Relaxed structures: Fm-3m LiI(111) on R-3 Y6WO12(10-11)

8 cells of LiI(111) on 3 of Y6WO12(10-11), with [1-10] along [10-1-2]; the film is strained by −0.1% and −0.9% in the plane and +0.3% along its normal. The learned potential PET-MAD placed the film on the substrate, for up to three pairs of terminations. DFT then relaxed up to 6 Å on each side of the interface, with the rest of the substrate held and the rest of the film rigid, and the same atoms of each slab alone.

The interface (48 I, 48 Li, 108 O, 9 W and 54 Y atoms), relaxed in r2SCAN+rVV10:
267
Lattice="5.4516 6.3453 0 -13.8038 6.3453 0 0 0 51.84" pbc="T T F"
O -7.375 5.698 6.585
O -0.957 5.698 6.585
O -8.342 12.043 6.585
O -2.548 2.606 6.862
O -9.933 8.952 6.862
O -3.515 8.952 6.862
Y -9.161 6.558 6.963
Y -2.742 6.558 6.963
Y 3.676 6.558 6.963
O -10.204 4.826 7.985
O -3.786 4.826 7.985
O 2.632 4.826 7.985
O -11.557 7.383 7.996
O -5.138 7.383 7.996
O 1.28 7.383 7.996
W -3.872 2.84 8.059
W -11.257 9.185 8.059
W -4.839 9.185 8.059
O -5.728 3.163 8.196
O 0.691 3.163 8.196
O -6.695 9.508 8.196
Y -6.251 5.489 8.407
Y 0.167 5.489 8.407
Y -7.218 11.834 8.407
O -0.877 0.441 8.847
O -8.262 6.786 8.847
O -1.844 6.786 8.847
O -3.115 2.874 9.731
O -10.5 9.22 9.731
O -4.082 9.22 9.731
Y -0.77 2.377 9.834
Y -8.155 8.722 9.834
Y -1.736 8.722 9.834
Y -9.34 5.376 10.234
Y -2.921 5.376 10.234
Y 3.497 5.376 10.234
O -7.294 4.525 10.285
O -0.876 4.525 10.285
O -8.261 10.87 10.285
O -11.44 6.01 10.501
O -5.021 6.01 10.501
O 1.397 6.01 10.501
O -1.749 0.988 11.377
O -9.135 7.333 11.377
O -2.716 7.333 11.377
O 0.583 2.51 11.53
O -6.803 8.855 11.53
O -0.384 8.855 11.53
Y -11.251 7.923 11.644
Y -4.832 7.923 11.644
Y 1.586 7.923 11.644
Y -5.84 4.65 12.107
Y 0.579 4.65 12.107
Y -6.807 10.995 12.107
O -3.463 4.229 12.219
O 2.956 4.229 12.219
O -4.43 10.574 12.219
O -12.529 6.636 12.962
O -6.111 6.636 12.962
O 0.308 6.636 12.962
Y -0.649 1.464 13.172
Y -8.035 7.81 13.172
Y -1.616 7.81 13.172
O -7.461 3.809 13.606
O -1.043 3.809 13.606
O -8.428 10.154 13.606
O -3.118 2.182 13.866
O -10.503 8.527 13.866
O -4.085 8.527 13.866
W -2.9 4.095 14.066
W 3.518 4.095 14.066
W -3.867 10.44 14.066
O -9.101 6.007 14.265
O -2.683 6.007 14.265
O 3.736 6.007 14.265
O -4.758 4.38 14.526
O 1.66 4.38 14.526
O -5.725 10.726 14.526
Y -11.57 6.725 14.96
Y -5.152 6.725 14.96
Y 1.267 6.725 14.96
O 0.31 1.553 15.169
O -7.075 7.899 15.169
O -0.657 7.899 15.169
O -2.338 3.96 15.913
O -9.724 10.306 15.913
O -3.305 10.306 15.913
Y -6.38 3.539 16.025
Y 0.039 3.539 16.025
Y -7.346 9.884 16.025
Y -8.327 6.523 16.496
Y -1.908 6.523 16.496
Y 4.51 6.523 16.496
O -6.323 5.676 16.617
O 0.095 5.676 16.617
O -7.29 12.021 16.617
O -10.431 7.173 16.762
O -4.012 7.173 16.762
O 2.406 7.173 16.762
O -0.822 2.142 17.614
O -8.207 8.487 17.614
O -1.789 8.487 17.614
O -4.929 3.639 17.759
O 1.489 3.639 17.759
O -5.896 9.984 17.759
Y -2.926 2.792 17.881
Y -10.311 9.137 17.881
Y -3.892 9.137 17.881
Y -11.291 5.776 18.352
Y -4.873 5.776 18.352
Y 1.546 5.776 18.352
O -8.914 5.354 18.464
O -2.496 5.354 18.464
O 3.923 5.354 18.464
O -11.563 7.761 19.207
O -5.144 7.761 19.207
O 1.274 7.761 19.207
Y 0.302 2.601 19.418
Y -7.065 8.924 19.418
Y -0.647 8.912 19.426
O -6.521 4.943 19.807
O -0.084 4.951 19.771
O -7.479 11.279 19.796
O -2.165 3.288 20.073
O -9.558 9.658 20.124
O -3.143 9.659 20.127
W -8.349 5.229 20.292
W -1.932 5.223 20.295
W 4.492 5.231 20.277
O -0.768 0.785 20.555
O -8.174 7.149 20.556
O -1.735 7.121 20.613
O -3.784 5.52 20.745
O -10.223 5.523 20.773
O 2.647 5.503 20.803
Y -3.237 1.54 21.219
Y -10.618 7.865 21.212
Y -4.189 7.863 21.24
O -5.133 2.655 21.397
O 1.27 2.652 21.417
O -6.117 9.012 21.419
O -1.283 4.888 22.052
O -7.774 5.07 22.117
O -8.667 11.392 22.117
Y -5.378 4.624 22.276
Y 1.034 4.623 22.284
Y -6.317 10.974 22.295
Y -0.016 1.308 22.812
Y -7.394 7.669 22.806
O -11.784 6.777 22.919
O -5.389 6.794 22.886
O 1.053 6.771 22.89
Y -0.961 7.73 22.899
O -2.174 1.996 23.148
O -9.589 8.402 23.141
O -3.175 8.403 23.183
O -3.841 4.734 23.749
O -6.266 3.317 23.838
O 0.183 3.229 23.896
O -7.227 9.615 23.916
Y -9.213 10.487 24.023
O -4.883 11.05 24.041
Y -8.19 4.139 24.077
Y -1.841 4.127 24.054
O 2.471 4.729 24.071
O -1.709 6.282 24.416
Y -3.8 6.706 24.472
Y -10.277 6.802 24.519
Y 2.512 6.832 24.519
O -8.144 6.399 24.551
O 4.683 6.372 24.582
Li 1.388 3.696 25.112
Li -5.949 9.992 25.109
Li -0.187 0.523 26.195
Li -7.52 6.876 26.152
I -3.642 3.756 27.027
I -9.444 8.793 26.968
I -5.184 7.894 27.078
I -11.918 5.485 27.226
I -7.893 4.494 27.418
I 0.307 2.952 27.49
I -0.958 7.035 27.456
I 2.984 6.184 27.614
Li -1.594 4.724 28.781
Li -5.441 5.118 28.815
Li 1.151 7.904 28.956
Li -9.72 6.04 29.096
Li -2.634 8.436 29.056
Li -7.029 9.437 29.112
Li 2.449 3.822 29.164
Li -0.201 0.759 29.326
I -3.423 6.191 30.723
I -7.509 7.033 30.66
I -8.873 10.931 30.741
I -6.064 3.067 30.848
I -11.575 7.741 30.77
I -4.773 10.128 30.768
I -1.988 2.258 30.859
I 0.763 5.373 30.895
Li 0.329 3.021 32.51
Li -3.803 3.814 32.51
Li -7.935 4.607 32.51
Li 3.055 6.193 32.51
Li -1.077 6.986 32.51
Li -5.21 7.779 32.51
Li -9.342 8.573 32.51
Li -6.616 11.745 32.51
I -0.11 0.641 34.239
I 2.615 3.814 34.239
I -1.517 4.607 34.239
I -5.649 5.4 34.239
I -9.782 6.193 34.239
I 1.209 7.779 34.239
I -2.924 8.573 34.239
I -7.056 9.366 34.239
Li -1.957 2.227 35.968
Li -6.089 3.021 35.968
Li 0.769 5.4 35.968
Li -3.363 6.193 35.968
Li -7.496 6.986 35.968
Li -11.628 7.779 35.968
Li -4.77 10.159 35.968
Li -8.902 10.952 35.968
I 0.329 3.021 37.697
I -3.803 3.814 37.697
I -7.935 4.607 37.697
I 3.055 6.193 37.697
I -1.077 6.986 37.697
I -5.21 7.779 37.697
I -9.342 8.573 37.697
I -6.616 11.745 37.697
Li -0.11 0.641 39.426
Li 2.615 3.814 39.426
Li -1.517 4.607 39.426
Li -5.649 5.4 39.426
Li -9.782 6.193 39.426
Li 1.209 7.779 39.426
Li -2.924 8.573 39.426
Li -7.056 9.366 39.426
I -1.959 2.227 41.093
I 0.766 5.4 41.093
I -7.498 6.986 41.093
I -4.773 10.159 41.093
I -6.094 3.025 41.157
I -3.368 6.197 41.157
I -11.633 7.784 41.157
I -8.907 10.956 41.157
Li 0.255 3.081 42.76
Li -8.01 4.668 42.76
Li 2.981 6.254 42.76
Li -5.284 7.84 42.76
Li -3.722 3.75 42.944
Li -0.996 6.923 42.944
Li -9.261 8.509 42.944
Li -6.535 11.682 42.944
I -1.456 4.556 44.536
I -9.721 6.143 44.536
I 1.27 7.729 44.536
I -6.995 9.315 44.536
I -0.195 0.712 44.614
I 2.531 3.884 44.614
I -5.734 5.471 44.614
I -3.008 8.643 44.614
Li -6.041 2.981 45.342
Li -3.315 6.153 45.342
Li -11.58 7.74 45.342
Li -8.854 10.912 45.342

The strained slab of Fm-3m LiI(111) alone (48 I and 48 Li atoms), relaxed in r2SCAN+rVV10:
96
Lattice="5.4516 6.3453 0 -13.8038 6.3453 0 0 0 32" pbc="T T F"
Li -2.023 2.241 6.638
Li 0.698 5.417 6.63
Li -7.569 7.004 6.636
Li -4.84 10.175 6.644
I 0.407 2.913 7.337
I -7.861 4.499 7.338
I 3.128 6.085 7.34
I -5.133 7.67 7.339
I -3.881 3.843 7.427
I -1.155 7.018 7.429
I -9.424 8.606 7.425
I -6.696 11.774 7.431
Li -1.656 4.697 9.046
Li -9.924 6.29 9.037
Li 1.063 7.874 9.042
Li -7.194 9.451 9.055
Li -0.067 0.594 9.188
Li 2.651 3.768 9.17
Li -5.614 5.355 9.169
Li -2.894 8.522 9.195
I -1.977 2.211 10.806
I 0.748 5.382 10.809
I -7.517 6.97 10.806
I -4.791 10.141 10.808
I -6.119 3.018 10.881
I -3.394 6.189 10.878
I -11.658 7.775 10.879
I -8.934 10.947 10.881
Li 0.298 3.016 12.539
Li -3.835 3.81 12.539
Li -7.967 4.603 12.539
Li 3.023 6.189 12.539
Li -1.109 6.982 12.539
Li -5.241 7.775 12.539
Li -9.374 8.569 12.539
Li -6.648 11.741 12.539
I -0.142 0.637 14.267
I 2.584 3.81 14.267
I -1.549 4.603 14.267
I -5.681 5.396 14.267
I -9.813 6.189 14.267
I 1.177 7.775 14.267
I -2.955 8.569 14.267
I -7.088 9.362 14.267
Li -1.988 2.223 15.996
Li -6.121 3.016 15.996
Li 0.738 5.396 15.996
Li -3.395 6.189 15.996
Li -7.527 6.982 15.996
Li -11.66 7.775 15.996
Li -4.801 10.155 15.996
Li -8.934 10.948 15.996
I 0.298 3.016 17.725
I -3.835 3.81 17.725
I -7.967 4.603 17.725
I 3.023 6.189 17.725
I -1.109 6.982 17.725
I -5.241 7.775 17.725
I -9.374 8.569 17.725
I -6.648 11.741 17.725
Li -0.142 0.637 19.454
Li 2.584 3.81 19.454
Li -1.549 4.603 19.454
Li -5.681 5.396 19.454
Li -9.813 6.189 19.454
Li 1.177 7.775 19.454
Li -2.955 8.569 19.454
Li -7.088 9.362 19.454
I -1.991 2.223 21.121
I 0.735 5.396 21.121
I -7.53 6.982 21.121
I -4.804 10.155 21.121
I -6.126 3.02 21.186
I -3.4 6.193 21.186
I -11.665 7.779 21.186
I -8.939 10.952 21.186
Li 0.223 3.077 22.788
Li -8.042 4.663 22.788
Li 2.949 6.25 22.788
Li -5.316 7.836 22.788
Li -3.753 3.746 22.973
Li -1.027 6.919 22.973
Li -9.292 8.505 22.973
Li -6.566 11.678 22.973
I -0.226 0.708 24.642
I 2.499 3.88 24.642
I -1.488 4.552 24.565
I -5.765 5.466 24.642
I -9.753 6.138 24.565
I 1.238 7.725 24.565
I -3.04 8.639 24.642
I -7.027 9.311 24.565
Li -6.072 2.977 25.37
Li -3.347 6.149 25.37
Li -11.611 7.736 25.37
Li -8.886 10.908 25.37

The interface (48 I, 48 Li, 108 O, 9 W and 54 Y atoms), relaxed in r2SCAN+rVV10:
267
Lattice="5.4516 6.3453 0 -13.8038 6.3453 0 0 0 51.84" pbc="T T F"
O -9.458 7.253 6.771
O -3.039 7.253 6.771
O 3.379 7.253 6.771
O -5.851 2.704 6.887
O 0.567 2.704 6.887
O -6.818 9.049 6.887
Y -3.808 1.9 7.157
Y -11.193 8.245 7.157
Y -4.775 8.245 7.157
O -3.413 4.144 7.635
O 3.005 4.144 7.635
O -4.38 10.489 7.635
Y -5.622 4.567 7.804
Y 0.797 4.567 7.804
Y -6.589 10.912 7.804
O -12.437 6.656 8.082
O -6.019 6.656 8.082
O 0.4 6.656 8.082
Y -0.657 1.414 8.228
Y -8.043 7.759 8.228
Y -1.624 7.759 8.228
O -7.398 3.817 8.998
O -0.98 3.817 8.998
O -8.365 10.162 8.998
O -3.134 2.219 9.319
O -10.519 8.564 9.319
O -4.101 8.564 9.319
W -2.797 4.142 9.424
W -10.182 10.488 9.424
W -3.764 10.488 9.424
O -9.048 6.002 9.601
O -2.63 6.002 9.601
O 3.789 6.002 9.601
O -4.756 4.468 9.871
O 1.663 4.468 9.871
O -5.722 10.813 9.871
Y -11.603 6.79 10.304
Y -5.184 6.79 10.304
Y 1.234 6.79 10.304
O 0.281 1.538 10.396
O -7.105 7.883 10.396
O -0.686 7.883 10.396
Y -6.366 3.515 11.334
Y 0.053 3.515 11.334
O -2.321 3.985 11.282
Y -7.332 9.86 11.334
O -9.706 10.331 11.282
O -3.288 10.331 11.282
Y -8.327 6.523 11.812
Y -1.908 6.523 11.812
Y 4.51 6.523 11.812
O -6.323 5.676 11.933
O 0.095 5.676 11.933
O -7.29 12.021 11.933
O -10.431 7.173 12.079
O -4.012 7.173 12.079
O 2.406 7.173 12.079
O -0.822 2.142 12.93
O -8.207 8.487 12.93
O -1.789 8.487 12.93
O -4.929 3.639 13.076
O 1.489 3.639 13.076
O -5.896 9.984 13.076
Y -2.926 2.792 13.197
Y -10.311 9.137 13.197
Y -3.892 9.137 13.197
Y -11.291 5.776 13.668
Y -4.873 5.776 13.668
Y 1.546 5.776 13.668
O -8.914 5.354 13.78
O -2.496 5.354 13.78
O 3.923 5.354 13.78
O -11.563 7.761 14.523
O -5.144 7.761 14.523
O 1.274 7.761 14.523
Y 0.317 2.59 14.733
Y -7.068 8.935 14.733
Y -0.649 8.935 14.733
O -6.494 4.934 15.167
O -0.076 4.934 15.167
O -7.461 11.28 15.167
O -2.151 3.307 15.427
O -9.536 9.653 15.427
O -3.118 9.653 15.427
W -8.352 5.22 15.627
W -1.934 5.22 15.627
W 4.485 5.22 15.627
O -0.749 0.787 15.826
O -8.135 7.132 15.826
O -1.716 7.132 15.826
O -10.21 5.505 16.086
O -3.792 5.505 16.086
O 2.627 5.505 16.086
Y -3.218 1.505 16.521
Y -10.603 7.85 16.521
Y -4.185 7.85 16.521
O -5.142 2.679 16.73
O 1.277 2.679 16.73
O -6.108 9.024 16.73
O -7.79 5.086 17.474
O -1.371 5.086 17.474
O -8.757 11.431 17.474
Y -5.413 4.664 17.586
Y 1.006 4.664 17.586
Y -6.38 11.01 17.586
Y 0.025 1.303 18.057
Y -7.36 7.648 18.057
Y -0.942 7.648 18.057
O -11.775 6.801 18.178
O -5.356 6.801 18.178
O 1.062 6.801 18.178
O -2.078 1.953 18.323
O -9.464 8.298 18.323
O -3.045 8.298 18.323
O -6.274 3.267 19.175
O 0.145 3.267 19.175
O -7.24 9.612 19.175
O 2.453 4.744 19.323
O -3.96 4.778 19.312
Y -1.969 3.902 19.419
Y -9.35 10.24 19.447
O -4.955 11.101 19.353
Y -8.38 3.93 19.451
Y -10.353 6.899 19.922
Y -3.928 6.908 19.91
Y 2.513 6.901 19.897
O -8.011 6.39 19.996
O -1.498 6.492 19.998
O 4.887 6.495 19.96
O -3.233 2.553 20.76
O -4.161 8.898 20.817
O -10.572 8.869 20.87
Y -5.159 3.705 20.973
Y 1.295 3.662 20.981
Y -6.093 10.005 21.019
O 0.92 5.993 21.418
O -11.966 5.973 21.48
O -5.471 5.988 21.453
O -7.525 4.403 21.63
O -1.193 4.439 21.62
O -8.664 10.81 21.607
W -7.459 6.337 21.847
W -0.977 6.321 21.817
W 5.37 6.311 21.818
O -7.104 8.133 21.792
O 0.167 1.917 21.949
O -0.717 8.21 22.029
O 3.502 6.632 22.187
O -2.805 6.579 22.285
O -9.222 6.503 22.398
Y -2.243 2.663 22.748
Y -3.169 9.011 22.818
Y -9.639 8.969 22.971
O -4.276 3.772 23.067
O 2.103 3.782 23.168
O -5.149 10.079 23.185
Y -4.563 5.871 23.545
Y 1.919 5.882 23.578
O -13.432 6.368 23.649
Y -11.268 5.737 23.721
O -0.346 6.234 23.693
O -6.777 6.335 23.756
O -7.986 9.642 24.04
Y 0.885 2.232 24.191
O -10.929 7.728 24.209
Y 0.024 8.582 24.249
O 2.097 7.864 24.282
O -1.029 3.231 24.43
O -4.205 7.808 24.352
O -1.867 9.544 24.468
Y -6.337 8.61 24.57
Li -7.397 4.961 24.959
Li -1.061 4.964 25.01
Li -2.182 2.216 25.621
Li -3.02 8.556 25.698
I -4.015 4.18 26.472
I -6.452 11.415 26.738
I 3.051 5.862 26.805
I -0.97 6.952 27.026
I -9.186 8.303 27.13
I 0.423 2.733 27.31
I -8.01 4.445 27.51
I -5.279 7.651 27.457
Li -0.02 0.206 28.57
Li 2.874 3.427 28.645
Li -9.891 6.123 28.654
Li 1.29 7.284 28.82
Li -7.21 9.024 28.912
Li -1.387 4.384 28.98
Li -5.769 5.259 28.965
Li -3.008 8.474 29.08
I -2.007 1.983 30.449
I -3.309 5.918 30.52
I -8.91 10.778 30.514
I 0.791 5.151 30.594
I -11.627 7.517 30.583
I -0.569 9.105 30.574
I -4.812 9.946 30.713
I -7.495 6.761 30.75
Li 0.329 2.785 32.316
Li -3.803 3.578 32.316
Li -7.935 4.371 32.316
Li 3.055 5.957 32.316
Li -1.077 6.751 32.316
Li -5.21 7.544 32.316
Li -9.342 8.337 32.316
Li -6.616 11.51 32.316
I -0.11 0.405 34.045
I 2.615 3.578 34.045
I -1.517 4.371 34.045
I -5.649 5.164 34.045
I -9.782 5.957 34.045
I 1.209 7.544 34.045
I -2.924 8.337 34.045
I -7.056 9.13 34.045
Li -1.957 1.992 35.774
Li 0.769 5.164 35.774
Li -3.363 5.957 35.774
Li -7.496 6.751 35.774
Li -11.628 7.544 35.774
Li -0.637 9.13 35.774
Li -4.77 9.923 35.774
Li -8.902 10.716 35.774
I 0.329 2.785 37.503
I -3.803 3.578 37.503
I -7.935 4.371 37.503
I 3.055 5.957 37.503
I -1.077 6.751 37.503
I -5.21 7.544 37.503
I -9.342 8.337 37.503
I -6.616 11.51 37.503
Li -0.11 0.405 39.232
Li 2.615 3.578 39.232
Li -1.517 4.371 39.232
Li -5.649 5.164 39.232
Li -9.782 5.957 39.232
Li 1.209 7.544 39.232
Li -2.924 8.337 39.232
Li -7.056 9.13 39.232
I -1.959 1.992 40.899
I 0.766 5.164 40.899
I -7.498 6.751 40.899
I -4.773 9.923 40.899
I -3.368 5.962 40.964
I -11.633 7.548 40.964
I -0.642 9.134 40.964
I -8.907 10.72 40.964
Li 0.255 2.845 42.566
Li -8.01 4.432 42.566
Li 2.981 6.018 42.566
Li -5.284 7.604 42.566
Li -3.722 3.515 42.751
Li -0.996 6.687 42.751
Li -9.261 8.274 42.751
Li -6.535 11.446 42.751
I -1.456 4.321 44.342
I -9.721 5.907 44.342
I 1.27 7.493 44.342
I -6.995 9.08 44.342
I -0.195 0.476 44.42
I 2.531 3.649 44.42
I -5.734 5.235 44.42
I -3.008 8.408 44.42
Li -3.315 5.918 45.148
Li -11.58 7.504 45.148
Li -0.589 9.09 45.148
Li -8.854 10.677 45.148

The interface (48 I, 48 Li, 108 O, 9 W and 54 Y atoms), relaxed in r2SCAN+rVV10:
267
Lattice="5.4516 6.3453 0 -13.8038 6.3453 0 0 0 51.84" pbc="T T F"
O -3.104 2.957 6.725
O -10.489 9.302 6.725
O -4.07 9.302 6.725
Y -1.005 2.535 6.851
Y -8.39 8.88 6.851
Y -1.972 8.88 6.851
O -7.378 4.581 7.303
O -0.96 4.581 7.303
O -8.345 10.927 7.303
Y -9.473 5.119 7.351
Y -3.055 5.119 7.351
Y 3.364 5.119 7.351
O -11.4 6.046 7.436
O -4.982 6.046 7.436
O 1.437 6.046 7.436
O -1.675 0.945 8.178
O -9.061 7.29 8.178
O -2.642 7.29 8.178
O 0.517 2.553 8.426
Y -11.27 7.969 8.431
Y -4.852 7.969 8.431
Y 1.567 7.969 8.431
O -6.868 8.898 8.426
O -0.449 8.898 8.426
Y -5.945 4.734 8.957
Y 0.474 4.734 8.957
Y -6.912 11.079 8.957
O -3.574 4.269 9.246
O 2.845 4.269 9.246
O -4.54 10.614 9.246
O -12.537 6.669 9.915
O -6.118 6.669 9.915
O 0.3 6.669 9.915
Y -0.646 1.453 10.119
Y -8.031 7.798 10.119
Y -1.613 7.798 10.119
O -7.486 3.812 10.544
O -1.067 3.812 10.544
O -8.452 10.157 10.544
O -3.096 2.181 10.786
O -10.481 8.526 10.786
O -4.063 8.526 10.786
W -2.922 4.072 11.057
W 3.497 4.072 11.057
W -3.889 10.417 11.057
O -9.096 6.007 11.224
O -2.678 6.007 11.224
O 3.741 6.007 11.224
O -4.735 4.374 11.578
O 1.683 4.374 11.578
O -5.702 10.72 11.578
Y -11.57 6.725 11.918
Y -5.152 6.725 11.918
Y 1.267 6.725 11.918
O 0.31 1.553 12.128
O -7.075 7.899 12.128
O -0.657 7.899 12.128
O -2.338 3.96 12.871
O -9.724 10.306 12.871
O -3.305 10.306 12.871
Y -6.38 3.539 12.983
Y 0.039 3.539 12.983
Y -7.346 9.884 12.983
Y -8.327 6.523 13.454
Y -1.908 6.523 13.454
Y 4.51 6.523 13.454
O -6.323 5.676 13.575
O 0.095 5.676 13.575
O -7.29 12.021 13.575
O -10.431 7.173 13.721
O -4.012 7.173 13.721
O 2.406 7.173 13.721
O -0.822 2.142 14.572
O -8.207 8.487 14.572
O -1.789 8.487 14.572
O -4.929 3.639 14.718
O 1.489 3.639 14.718
O -5.896 9.984 14.718
Y -2.926 2.792 14.839
Y -10.311 9.137 14.839
Y -3.892 9.137 14.839
Y -11.291 5.776 15.31
Y -4.873 5.776 15.31
Y 1.546 5.776 15.31
O -8.914 5.354 15.422
O -2.496 5.354 15.422
O 3.923 5.354 15.422
O -11.563 7.761 16.165
O -5.144 7.761 16.165
O 1.274 7.761 16.165
Y 0.317 2.59 16.375
Y -7.068 8.935 16.375
Y -0.649 8.935 16.375
O -6.494 4.934 16.809
O -0.076 4.934 16.809
O -7.461 11.28 16.809
O -2.151 3.307 17.069
O -9.536 9.653 17.069
O -3.118 9.653 17.069
W -8.352 5.22 17.269
W -1.934 5.22 17.269
W 4.485 5.22 17.269
O -0.749 0.787 17.468
O -8.135 7.132 17.468
O -1.716 7.132 17.468
O -10.21 5.505 17.729
O -3.792 5.505 17.729
O 2.627 5.505 17.729
Y -3.218 1.505 18.163
Y -10.603 7.85 18.163
Y -4.185 7.85 18.163
O -5.142 2.679 18.372
O 1.277 2.679 18.372
O -6.108 9.024 18.372
O -7.79 5.086 19.116
O -1.371 5.086 19.116
O -8.757 11.431 19.116
Y -5.413 4.664 19.228
Y 1.006 4.664 19.228
Y -6.38 11.01 19.228
Y 0.016 1.343 19.651
Y -7.359 7.712 19.662
Y -0.953 7.695 19.654
O -11.8 6.807 19.8
O -5.378 6.812 19.805
O 1.022 6.797 19.824
O -2.115 1.945 19.98
O -9.479 8.306 19.958
O -3.069 8.289 19.977
O -6.252 3.266 20.794
O 0.164 3.233 20.866
O -7.232 9.633 20.857
O -10.366 4.766 20.989
O -3.972 4.781 20.995
O 2.437 4.76 21.013
Y -8.373 3.884 21.098
Y -1.968 3.879 21.095
Y -9.344 10.227 21.068
O -7.915 6.445 21.506
O -1.629 6.366 21.517
O 4.765 6.476 21.519
Y -10.366 6.897 21.554
Y -4.018 6.942 21.554
Y 2.383 6.899 21.605
O -10.471 8.894 22.45
O -3.157 2.551 22.485
O -4.063 8.879 22.534
Y -5.144 3.79 22.709
Y 1.323 3.689 22.768
O -12.125 6.159 22.837
Y -6.04 10.157 22.854
O 0.831 5.957 23.119
O -5.519 6.128 23.105
W -0.131 0.061 23.24
O -7.493 4.455 23.2
W -1.025 6.41 23.228
O -1.162 4.393 23.344
W -7.44 6.448 23.274
O -0.623 8.156 23.338
O -8.567 10.873 23.48
O -7.138 8.228 23.59
O -9.192 6.706 23.766
O 0.218 1.788 23.884
O 3.543 6.647 23.853
O -2.618 6.641 24.089
Y -2.285 2.795 24.428
Y -9.55 8.936 24.441
Y -3.211 9.376 24.51
O -4.882 10.441 24.543
O -4.069 3.928 24.61
O 2.43 3.639 24.668
Li -4.155 5.807 24.779
Li 2.535 5.46 25.128
Li 1.245 2.432 25.546
Li -4.976 3.822 26.17
I -7.044 5.705 26.237
I -11.036 6.867 26.815
I -0.347 7.835 26.85
I -1.553 1.158 27.119
I -8.288 9.977 27.113
I -4.291 8.775 27.381
I 1.09 4.319 27.509
I -2.957 4.96 27.529
Li -9.487 5.05 28.579
Li -10.634 9.09 28.7
Li -7.916 12.331 28.789
Li 1.599 6.688 28.874
Li -2.354 7.424 28.889
Li -6.643 8.452 28.898
Li -1.034 3.469 29.055
Li -4.926 4.331 29.399
I -7.36 3.533 30.517
I -8.796 7.414 30.464
I 3.61 5.073 30.635
I -6.069 10.683 30.59
I 0.862 1.863 30.659
I -3.274 2.593 30.728
I -0.594 5.901 30.756
I -4.721 6.709 30.759
Li -1.431 1.113 32.374
Li 1.295 4.286 32.374
Li -2.837 5.079 32.374
Li -6.97 5.872 32.374
Li -11.102 6.665 32.374
Li -0.112 8.251 32.374
Li -4.244 9.044 32.374
Li -8.376 9.838 32.374
I -0.991 3.492 34.103
I -5.123 4.286 34.103
I -9.256 5.079 34.103
I 1.735 6.665 34.103
I -2.398 7.458 34.103
I -6.53 8.251 34.103
I -10.662 9.044 34.103
I -7.937 12.217 34.103
Li 0.855 1.906 35.832
Li -3.277 2.699 35.832
Li -7.41 3.492 35.832
Li 3.581 5.079 35.832
Li -0.551 5.872 35.832
Li -4.684 6.665 35.832
Li -8.816 7.458 35.832
Li -6.09 10.631 35.832
I -1.431 1.113 37.561
I 1.295 4.286 37.561
I -2.837 5.079 37.561
I -6.97 5.872 37.561
I -11.102 6.665 37.561
I -0.112 8.251 37.561
I -4.244 9.044 37.561
I -8.376 9.838 37.561
Li -0.991 3.492 39.29
Li -5.123 4.286 39.29
Li -9.256 5.079 39.29
Li 1.735 6.665 39.29
Li -2.398 7.458 39.29
Li -6.53 8.251 39.29
Li -10.662 9.044 39.29
Li -7.937 12.217 39.29
I 0.856 1.903 40.957
I -3.272 2.695 41.022
I -7.409 3.49 40.957
I 3.581 5.076 40.957
I -0.547 5.868 41.022
I -4.683 6.662 40.957
I -8.811 7.454 41.022
I -6.086 10.627 41.022
Li -1.36 1.048 42.624
Li 1.366 4.221 42.624
Li -6.899 5.807 42.624
Li -4.173 8.98 42.624
Li -2.912 5.15 42.809
Li -11.177 6.736 42.809
Li -0.186 8.322 42.809
Li -8.451 9.909 42.809
I -5.183 4.338 44.4
I -2.457 7.511 44.4
I -10.722 9.097 44.4
I -7.996 12.27 44.4
I -0.909 3.42 44.478
I -9.173 5.006 44.478
I 1.817 6.592 44.478
I -6.448 8.179 44.478
Li -3.324 2.741 45.206
Li -0.598 5.914 45.206
Li -8.863 7.5 45.206
Li -6.137 10.672 45.206
